Relaxed structures from a DFT study of Ru on Ir's site at the antiphase boundary on (110) in IrAl (Pm-3m)

They can include metastable forms and reference structures, such as a clean host or a free molecule. Learned potentials proposed many of the starting structures, and made any amorphous part.

A guest at one site (Al66Ir65Ru), relaxed in r2SCAN:
132
Lattice="0 8.4674 0 -8.9811 0 0 -1.4968 0.7234 23.4705" pbc="T T T"
Ir -8.978 1.734 0.926
Ir -5.984 1.734 0.926
Ir -2.99 1.734 0.926
Al -7.481 3.85 0.935
Al -4.487 3.85 0.936
Al -1.494 3.85 0.936
Ir -8.978 5.968 0.926
Ir -5.984 5.968 0.926
Ir -2.99 5.968 0.926
Al -7.481 8.084 0.935
Al -4.487 8.084 0.936
Al -1.494 8.084 0.936
Ir -8.978 3.849 3.034
Ir -5.984 3.849 3.034
Ir -2.991 3.849 3.034
Ir -8.978 8.083 3.033
Ir -5.985 8.083 3.034
Ir -2.991 8.082 3.034
Al -7.481 1.731 3.058
Al -4.488 1.731 3.058
Al -1.494 1.731 3.058
Al -7.481 5.965 3.058
Al -4.488 5.965 3.058
Al -1.494 5.965 3.058
Ir -8.978 1.726 5.141
Ir -5.985 1.726 5.141
Ir -2.991 1.724 5.142
Ir -8.978 5.959 5.141
Ir -5.985 5.959 5.141
Ir -2.991 5.958 5.142
Al -7.481 3.841 5.182
Al -4.488 3.84 5.183
Al -1.494 3.84 5.183
Al -7.482 8.075 5.182
Al -4.488 8.074 5.182
Al -1.494 8.074 5.182
Ir -8.978 3.824 7.244
Ir -5.985 3.824 7.245
Ir -2.991 3.822 7.245
Ir -8.979 8.061 7.243
Ir -5.985 8.061 7.242
Ir -2.991 8.057 7.244
Al -7.481 1.713 7.322
Al -4.49 1.712 7.319
Al -1.492 1.712 7.319
Al -7.482 5.946 7.319
Al -4.488 5.945 7.317
Al -1.494 5.945 7.317
Ir -8.977 1.586 9.378
Ir -5.985 1.586 9.378
Ir -2.991 1.585 9.364
Ir -8.983 5.829 9.361
Ir -5.981 5.829 9.361
Ir -2.991 5.821 9.364
Al -7.482 3.747 9.458
Al -4.493 3.745 9.453
Al -1.49 3.745 9.452
Al -7.482 7.979 9.455
Al -4.489 7.977 9.453
Al -1.493 7.977 9.453
Al -8.956 4.664 11.649
Al -6.003 4.664 11.649
Al -2.989 0.445 11.658
Al -8.972 0.452 11.664
Al -5.987 0.452 11.664
Ru -7.48 2.585 11.715
Ir -4.489 2.602 11.731
Ir -1.489 2.603 11.73
Al -2.989 4.679 11.653
Ir -7.479 6.834 11.737
Ir -4.491 6.833 11.738
Ir -1.487 6.833 11.737
Al -8.965 2.48 13.767
Al -5.995 2.48 13.766
Al -2.989 2.479 13.776
Al -8.974 6.711 13.786
Al -5.985 6.711 13.787
Al -2.989 6.713 13.782
Ir -7.479 4.6 13.86
Ir -4.484 4.601 13.856
Ir -1.494 4.601 13.856
Ir -7.48 8.83 13.864
Ir -4.485 8.834 13.861
Ir -1.493 8.834 13.861
Al -8.975 4.585 15.918
Al -5.984 4.585 15.918
Al -2.989 4.584 15.917
Al -8.976 8.819 15.921
Al -5.983 8.819 15.921
Al -2.989 8.82 15.92
Ir -7.48 2.466 15.962
Ir -4.488 2.467 15.955
Ir -1.49 2.467 15.955
Ir -7.48 6.701 15.966
Ir -4.486 6.699 15.96
Ir -1.493 6.7 15.96
Al -8.977 2.461 18.042
Al -5.983 2.461 18.042
Al -2.989 2.461 18.039
Al -8.977 6.694 18.044
Al -5.983 6.694 18.044
Al -2.989 6.694 18.043
Ir -7.48 4.575 18.07
Ir -4.486 4.576 18.067
Ir -1.492 4.576 18.067
Ir -7.48 8.81 18.071
Ir -4.486 8.81 18.068
Ir -1.493 8.81 18.068
Ir -7.48 2.457 20.176
Ir -4.486 2.457 20.175
Ir -1.493 2.457 20.175
Al -8.977 4.574 20.165
Al -5.983 4.574 20.165
Al -2.99 4.574 20.165
Ir -7.48 6.691 20.177
Ir -4.487 6.691 20.176
Ir -1.493 6.691 20.176
Al -8.977 8.809 20.166
Al -5.984 8.809 20.166
Al -2.99 8.809 20.165
Al -8.978 2.457 22.285
Al -5.984 2.457 22.285
Al -2.99 2.457 22.285
Ir -7.481 4.574 22.286
Ir -4.487 4.574 22.286
Ir -1.493 4.574 22.286
Al -8.978 6.691 22.286
Al -5.984 6.691 22.286
Al -2.99 6.691 22.286
Ir -7.481 8.808 22.287
Ir -4.487 8.808 22.286
Ir -1.493 8.808 22.286

A guest at one site (Al66Ir65Ru), relaxed in r2SCAN:
132
Lattice="0 8.4674 0 -8.9811 0 0 -1.4968 0.7234 23.4705" pbc="T T T"
Ir -8.978 1.733 0.926
Ir -5.984 1.733 0.927
Ir -2.99 1.733 0.926
Al -7.481 3.849 0.935
Al -4.487 3.849 0.935
Al -1.493 3.849 0.935
Ir -8.978 5.967 0.926
Ir -5.984 5.967 0.926
Ir -2.99 5.967 0.926
Al -7.481 8.083 0.934
Al -4.487 8.083 0.934
Al -1.493 8.083 0.934
Ir -8.978 3.847 3.033
Ir -5.984 3.847 3.033
Ir -2.991 3.847 3.034
Ir -8.978 8.081 3.033
Ir -5.984 8.081 3.034
Ir -2.991 8.081 3.034
Al -7.481 1.729 3.058
Al -4.487 1.729 3.058
Al -1.494 1.729 3.058
Al -7.481 5.963 3.057
Al -4.488 5.963 3.057
Al -1.494 5.963 3.057
Ir -8.978 1.722 5.141
Ir -5.985 1.722 5.141
Ir -2.991 1.722 5.142
Ir -8.978 5.956 5.141
Ir -5.985 5.956 5.141
Ir -2.991 5.955 5.141
Al -7.481 3.837 5.181
Al -4.488 3.837 5.181
Al -1.494 3.837 5.181
Al -7.481 8.072 5.182
Al -4.488 8.071 5.182
Al -1.494 8.071 5.182
Ir -8.979 3.82 7.242
Ir -5.984 3.82 7.242
Ir -2.991 3.819 7.243
Ir -8.979 8.054 7.243
Ir -5.985 8.054 7.243
Ir -2.991 8.054 7.245
Al -7.481 1.708 7.321
Al -4.489 1.707 7.32
Al -1.493 1.707 7.32
Al -7.482 5.941 7.318
Al -4.487 5.942 7.315
Al -1.495 5.942 7.315
Ir -8.98 1.585 9.369
Ir -5.984 1.584 9.369
Ir -2.991 1.584 9.368
Al -7.482 3.745 9.45
Ir -8.984 5.819 9.362
Ir -5.98 5.819 9.362
Ir -2.991 5.819 9.363
Al -4.488 3.741 9.451
Al -1.495 3.741 9.451
Al -7.482 7.976 9.451
Al -4.491 7.978 9.457
Al -1.491 7.978 9.457
Al -8.956 0.449 11.679
Al -6.002 0.448 11.679
Al -2.989 0.447 11.662
Ir -7.479 2.603 11.733
Ir -4.486 2.605 11.735
Ir -1.493 2.606 11.735
Al -8.976 4.678 11.655
Al -5.984 4.678 11.655
Al -2.989 4.682 11.658
Ir -7.48 6.82 11.717
Ir -4.489 6.833 11.734
Ir -1.49 6.834 11.734
Al -8.962 2.462 13.789
Al -5.998 2.462 13.789
Al -2.989 2.483 13.786
Al -8.96 6.736 13.784
Al -6 6.736 13.784
Al -2.989 6.715 13.786
Ir -7.48 4.604 13.856
Ir -4.492 4.604 13.857
Ir -1.486 4.604 13.857
Ru -7.479 8.834 13.857
Ir -4.479 8.837 13.854
Ir -1.499 8.837 13.855
Al -8.974 4.588 15.921
Al -5.986 4.588 15.921
Al -2.989 4.588 15.917
Al -8.961 8.823 15.897
Al -5.999 8.822 15.897
Al -2.989 8.821 15.916
Ir -7.48 2.479 15.97
Ir -4.485 2.471 15.96
Ir -1.493 2.471 15.96
Ir -7.479 6.696 15.967
Ir -4.485 6.701 15.96
Ir -1.493 6.701 15.96
Al -8.976 2.463 18.042
Al -5.984 2.463 18.042
Al -2.989 2.461 18.041
Al -8.976 6.696 18.042
Al -5.984 6.697 18.042
Al -2.989 6.697 18.04
Ir -7.48 4.58 18.078
Ir -4.485 4.578 18.07
Ir -1.494 4.578 18.07
Ir -7.48 8.812 18.071
Ir -4.489 8.812 18.063
Ir -1.49 8.812 18.063
Ir -7.48 2.458 20.179
Ir -4.487 2.458 20.176
Ir -1.493 2.458 20.176
Al -8.977 4.576 20.166
Al -5.983 4.576 20.166
Al -2.99 4.576 20.164
Ir -7.48 6.693 20.18
Ir -4.486 6.693 20.175
Ir -1.493 6.693 20.175
Al -8.977 8.81 20.163
Al -5.984 8.81 20.163
Al -2.99 8.81 20.159
Al -8.978 2.457 22.285
Al -5.984 2.457 22.285
Al -2.99 2.457 22.284
Ir -7.481 4.574 22.288
Ir -4.487 4.574 22.286
Ir -1.493 4.574 22.286
Al -8.978 6.692 22.285
Al -5.984 6.692 22.285
Al -2.99 6.692 22.284
Ir -7.481 8.809 22.287
Ir -4.486 8.808 22.285
Ir -1.494 8.808 22.285

A guest at one site (Al66Ir65Ru), relaxed in r2SCAN:
132
Lattice="0 8.4674 0 -8.9811 0 0 -1.4968 0.7234 23.4705" pbc="T T T"
Ir -8.978 1.733 0.925
Ir -5.984 1.733 0.927
Ir -2.99 1.733 0.925
Al -7.481 3.849 0.934
Al -4.487 3.848 0.934
Al -1.493 3.849 0.933
Ir -8.978 5.966 0.926
Ir -5.984 5.966 0.928
Ir -2.99 5.966 0.926
Al -7.481 8.083 0.934
Al -4.487 8.083 0.934
Al -1.493 8.083 0.933
Ir -8.978 3.846 3.033
Ir -5.984 3.846 3.034
Ir -2.991 3.846 3.034
Ir -8.978 8.08 3.033
Ir -5.984 8.08 3.034
Ir -2.991 8.08 3.033
Al -7.481 1.728 3.056
Al -4.487 1.728 3.056
Al -1.494 1.728 3.056
Al -7.481 5.962 3.057
Al -4.488 5.962 3.057
Al -1.494 5.962 3.057
Ir -8.979 1.72 5.141
Ir -5.985 1.72 5.141
Ir -2.991 1.72 5.142
Ir -8.978 5.954 5.141
Ir -5.985 5.954 5.141
Ir -2.991 5.954 5.142
Al -7.481 3.836 5.181
Al -4.488 3.836 5.181
Al -1.494 3.836 5.181
Al -7.481 8.07 5.181
Al -4.488 8.07 5.181
Al -1.494 8.07 5.181
Ir -8.979 3.818 7.243
Ir -5.984 3.818 7.243
Ir -2.991 3.818 7.244
Ir -8.979 8.052 7.243
Ir -5.984 8.052 7.243
Ir -2.991 8.052 7.244
Al -7.481 1.706 7.318
Al -4.488 1.706 7.318
Al -1.494 1.706 7.318
Al -7.481 5.939 7.318
Al -4.487 5.939 7.317
Al -1.495 5.939 7.317
Ir -8.979 1.586 9.366
Ir -5.985 1.586 9.366
Ir -2.991 1.586 9.367
Ir -8.981 5.817 9.364
Ir -5.982 5.817 9.364
Ir -2.991 5.816 9.366
Al -7.482 7.975 9.449
Al -7.482 3.742 9.452
Al -4.489 3.739 9.456
Al -1.494 3.739 9.456
Al -4.488 7.976 9.451
Al -1.495 7.976 9.451
Al -8.974 0.447 11.657
Al -5.985 0.447 11.657
Al -2.989 0.451 11.659
Ir -7.479 2.602 11.734
Ir -4.492 2.601 11.747
Ir -1.486 2.601 11.746
Al -8.976 4.681 11.658
Al -5.983 4.681 11.658
Al -2.989 4.678 11.661
Ir -7.48 6.83 11.725
Ir -4.485 6.836 11.733
Ir -1.493 6.837 11.733
Al -8.96 2.483 13.811
Al -6 2.483 13.811
Al -2.989 2.485 13.794
Ir -7.48 4.613 13.846
Al -8.974 6.718 13.785
Al -5.985 6.718 13.785
Al -2.989 6.718 13.789
Ir -7.48 8.829 13.844
Ir -4.486 4.609 13.856
Ir -1.493 4.61 13.856
Ir -4.485 8.836 13.856
Ir -1.493 8.836 13.856
Al -8.96 4.568 15.922
Al -6 4.568 15.922
Al -2.989 4.59 15.922
Al -8.96 8.845 15.92
Al -6 8.845 15.92
Al -2.989 8.822 15.922
Ru -7.48 2.472 15.96
Ir -4.479 2.471 15.958
Ir -1.5 2.471 15.958
Ir -7.48 6.705 15.956
Ir -4.492 6.705 15.959
Ir -1.486 6.705 15.958
Al -8.96 2.464 18.02
Al -6 2.464 18.019
Al -2.989 2.463 18.038
Al -8.974 6.698 18.043
Al -5.986 6.698 18.043
Al -2.989 6.698 18.039
Ir -7.48 4.59 18.079
Ir -4.486 4.582 18.069
Ir -1.493 4.582 18.069
Ir -7.48 8.804 18.077
Ir -4.486 8.811 18.069
Ir -1.493 8.811 18.069
Ir -7.48 2.459 20.18
Ir -4.489 2.459 20.171
Ir -1.49 2.459 20.171
Al -8.976 4.577 20.163
Al -5.985 4.577 20.163
Al -2.99 4.575 20.161
Ir -7.48 6.694 20.187
Ir -4.485 6.693 20.178
Ir -1.494 6.693 20.178
Al -8.976 8.81 20.163
Al -5.985 8.81 20.163
Al -2.99 8.812 20.161
Al -8.977 2.458 22.282
Al -5.984 2.458 22.282
Al -2.99 2.458 22.278
Ir -7.481 4.574 22.29
Ir -4.487 4.574 22.286
Ir -1.493 4.574 22.286
Al -8.978 6.692 22.285
Al -5.984 6.692 22.285
Al -2.99 6.691 22.283
Ir -7.481 8.809 22.29
Ir -4.487 8.809 22.286
Ir -1.494 8.809 22.286

A guest at one site (Al66Ir65Ru), relaxed in r2SCAN:
132
Lattice="0 8.4674 0 -8.9811 0 0 -1.4968 0.7234 23.4705" pbc="T T T"
Ir -8.975 1.732 0.92
Ir -5.984 1.732 0.929
Ir -2.993 1.732 0.92
Al -7.479 3.849 0.931
Al -4.489 3.849 0.931
Al -1.494 3.847 0.93
Ir -8.979 5.966 0.928
Ir -5.984 5.967 0.937
Ir -2.989 5.966 0.928
Al -7.479 8.082 0.931
Al -4.489 8.082 0.931
Al -1.493 8.084 0.929
Al -1.494 1.728 3.049
Ir -8.978 3.845 3.033
Ir -5.984 3.845 3.037
Ir -2.99 3.845 3.033
Ir -8.978 8.08 3.033
Ir -5.984 8.08 3.037
Ir -2.99 8.08 3.033
Al -7.481 1.728 3.053
Al -4.488 1.728 3.053
Al -7.481 5.962 3.056
Al -4.488 5.962 3.056
Al -1.494 5.961 3.054
Ir -8.979 1.72 5.14
Ir -5.985 1.72 5.142
Ir -2.99 1.72 5.14
Ir -8.979 5.954 5.141
Ir -5.985 5.954 5.143
Ir -2.991 5.954 5.141
Al -7.481 3.835 5.179
Al -4.488 3.835 5.179
Al -1.494 3.835 5.178
Al -7.481 8.07 5.179
Al -4.488 8.07 5.179
Al -1.494 8.07 5.178
Ir -8.979 3.818 7.242
Ir -5.985 3.818 7.243
Ir -2.991 3.818 7.243
Ir -8.979 8.052 7.242
Ir -5.985 8.052 7.243
Ir -2.991 8.052 7.243
Al -7.481 1.706 7.315
Al -4.487 1.706 7.315
Al -1.494 1.706 7.315
Al -7.481 5.939 7.316
Al -4.488 5.939 7.316
Al -1.494 5.939 7.316
Ir -8.979 1.586 9.364
Ir -5.984 1.586 9.365
Ir -2.991 1.586 9.365
Al -7.482 3.741 9.449
Al -4.488 3.741 9.45
Al -1.495 3.741 9.45
Ir -8.979 5.82 9.365
Ir -5.984 5.82 9.365
Ir -2.991 5.819 9.365
Al -7.482 7.976 9.449
Al -4.488 7.975 9.449
Al -1.494 7.975 9.449
Al -8.976 0.449 11.655
Al -5.982 0.449 11.656
Al -2.989 0.449 11.656
Ir -7.48 2.602 11.736
Ir -4.485 2.603 11.739
Ir -1.493 2.604 11.739
Al -8.976 4.682 11.655
Al -5.983 4.681 11.655
Al -2.989 4.682 11.656
Ir -7.48 6.837 11.735
Ir -4.486 6.837 11.738
Ir -1.492 6.838 11.738
Al -8.976 2.485 13.79
Al -5.983 2.485 13.79
Al -2.989 2.485 13.794
Al -8.976 6.718 13.788
Al -5.984 6.718 13.787
Al -2.989 6.719 13.789
Ir -7.48 4.605 13.855
Ir -4.486 4.605 13.86
Ir -1.493 4.605 13.86
Ir -7.48 8.84 13.855
Ir -4.486 8.84 13.86
Ir -1.492 8.841 13.859
Al -8.975 4.589 15.925
Al -5.985 4.589 15.925
Al -2.989 4.587 15.927
Ir -7.48 6.704 15.949
Al -8.975 8.822 15.925
Al -5.985 8.822 15.925
Al -2.989 8.824 15.927
Ir -7.48 2.471 15.956
Ir -4.489 2.471 15.966
Ir -1.489 2.471 15.966
Ir -4.485 6.704 15.957
Ir -1.494 6.705 15.957
Al -8.974 6.697 18.045
Al -5.986 6.697 18.045
Al -2.99 6.697 18.049
Al -8.96 2.463 18.07
Al -6 2.463 18.07
Al -2.99 2.463 18.052
Ir -7.48 4.588 18.057
Ir -4.486 4.582 18.066
Ir -1.493 4.582 18.066
Ir -7.48 8.804 18.056
Ir -4.486 8.809 18.066
Ir -1.494 8.809 18.066
Ru -7.48 2.459 20.177
Ir -4.479 2.459 20.176
Ir -1.501 2.459 20.176
Al -8.961 4.554 20.166
Al -6 4.554 20.166
Al -2.99 4.577 20.166
Ir -7.48 6.692 20.176
Ir -4.493 6.692 20.176
Ir -1.487 6.693 20.176
Al -8.96 8.832 20.166
Al -6.001 8.832 20.166
Al -2.99 8.809 20.166
Al -8.961 2.457 22.261
Al -6 2.457 22.26
Al -2.99 2.457 22.279
Ir -7.481 4.583 22.298
Ir -4.486 4.577 22.288
Ir -1.494 4.577 22.288
Al -8.975 6.691 22.285
Al -5.987 6.691 22.285
Al -2.99 6.691 22.281
Ir -7.481 8.799 22.297
Ir -4.486 8.805 22.288
Ir -1.494 8.805 22.288

A guest at one site (Al66Ir65Ru), relaxed in r2SCAN:
132
Lattice="0 8.4674 0 -8.9811 0 0 -1.4968 0.7234 23.4705" pbc="T T T"
Ir -8.979 1.735 0.928
Ir -5.984 1.741 0.937
Ir -2.989 1.735 0.928
Al -7.478 3.848 0.935
Al -4.49 3.848 0.935
Al -1.493 3.848 0.93
Ir -8.978 5.963 0.928
Ir -5.984 5.957 0.937
Ir -2.99 5.963 0.928
Al -7.464 8.082 0.91
Al -4.504 8.082 0.91
Al -1.494 8.082 0.928
Ir -8.979 3.845 3.036
Ir -5.984 3.846 3.044
Ir -2.989 3.845 3.036
Ir -8.975 8.079 3.027
Ir -5.984 8.079 3.037
Ir -2.994 8.079 3.028
Al -7.479 1.728 3.053
Al -4.489 1.728 3.053
Al -1.494 1.726 3.051
Al -7.48 5.961 3.053
Al -4.489 5.961 3.053
Al -1.494 5.963 3.051
Ir -8.979 1.719 5.14
Ir -5.985 1.719 5.145
Ir -2.991 1.719 5.141
Ir -8.979 5.954 5.141
Ir -5.985 5.955 5.145
Ir -2.991 5.954 5.141
Al -7.481 3.836 5.178
Al -4.488 3.836 5.178
Al -1.494 3.836 5.177
Al -7.481 8.069 5.176
Al -4.488 8.069 5.176
Al -1.494 8.069 5.172
Ir -8.979 3.818 7.242
Ir -5.985 3.818 7.244
Ir -2.991 3.818 7.243
Ir -8.979 8.052 7.241
Ir -5.985 8.052 7.243
Ir -2.991 8.052 7.241
Al -7.481 1.705 7.315
Al -4.488 1.705 7.315
Al -1.494 1.705 7.314
Al -7.481 5.94 7.314
Al -4.488 5.94 7.314
Al -1.494 5.94 7.314
Ir -8.979 1.586 9.364
Ir -5.984 1.586 9.365
Ir -2.991 1.586 9.364
Al -7.482 3.742 9.448
Al -4.488 3.742 9.448
Al -1.494 3.742 9.448
Ir -8.979 5.82 9.364
Ir -5.985 5.82 9.365
Ir -2.991 5.82 9.364
Al -7.482 7.976 9.447
Al -4.488 7.975 9.447
Al -1.494 7.975 9.447
Al -8.976 0.449 11.654
Al -5.982 0.449 11.655
Al -2.989 0.449 11.654
Ir -7.48 2.604 11.737
Ir -4.486 2.604 11.738
Ir -1.492 2.604 11.738
Al -8.976 4.683 11.654
Al -5.982 4.682 11.654
Al -2.989 4.683 11.654
Ir -7.48 6.838 11.736
Ir -4.486 6.838 11.737
Ir -1.492 6.838 11.737
Al -8.977 2.484 13.787
Al -5.983 2.484 13.787
Al -2.989 2.485 13.788
Al -8.977 6.719 13.787
Al -5.983 6.719 13.787
Al -2.989 6.719 13.788
Ir -7.48 4.606 13.857
Ir -4.486 4.606 13.859
Ir -1.492 4.607 13.859
Ir -7.48 8.84 13.858
Ir -4.485 8.84 13.86
Ir -1.493 8.84 13.86
Al -8.976 4.589 15.923
Al -5.983 4.589 15.923
Al -2.989 4.589 15.924
Al -8.976 8.822 15.926
Al -5.983 8.822 15.926
Al -2.989 8.822 15.93
Ir -7.48 2.47 15.957
Ir -4.486 2.47 15.961
Ir -1.493 2.47 15.961
Ir -7.48 6.705 15.957
Ir -4.486 6.705 15.961
Ir -1.493 6.705 15.961
Al -8.975 2.463 18.048
Al -5.985 2.463 18.048
Al -8.975 6.697 18.049
Al -5.985 6.697 18.049
Al -2.99 2.461 18.05
Ir -7.48 4.578 18.057
Ir -4.485 4.579 18.066
Ir -1.494 4.579 18.066
Al -2.99 6.698 18.05
Ir -7.48 8.813 18.065
Ir -4.489 8.813 18.074
Ir -1.49 8.813 18.074
Ir -7.48 2.467 20.165
Ir -4.486 2.462 20.174
Ir -1.494 2.462 20.174
Al -8.974 4.576 20.167
Al -5.987 4.576 20.167
Al -2.99 4.576 20.171
Ir -7.48 6.683 20.165
Ir -4.486 6.689 20.174
Ir -1.494 6.689 20.174
Al -8.961 8.809 20.192
Al -6 8.809 20.192
Al -2.99 8.81 20.174
Al -8.961 2.435 22.286
Al -6.001 2.435 22.286
Al -2.99 2.457 22.286
Ir -7.481 4.574 22.286
Ir -4.493 4.574 22.286
Ir -1.487 4.574 22.286
Al -8.961 6.713 22.286
Al -6.001 6.713 22.286
Al -2.99 6.69 22.286
Ru -7.481 8.808 22.286
Ir -4.479 8.808 22.286
Ir -1.501 8.808 22.286
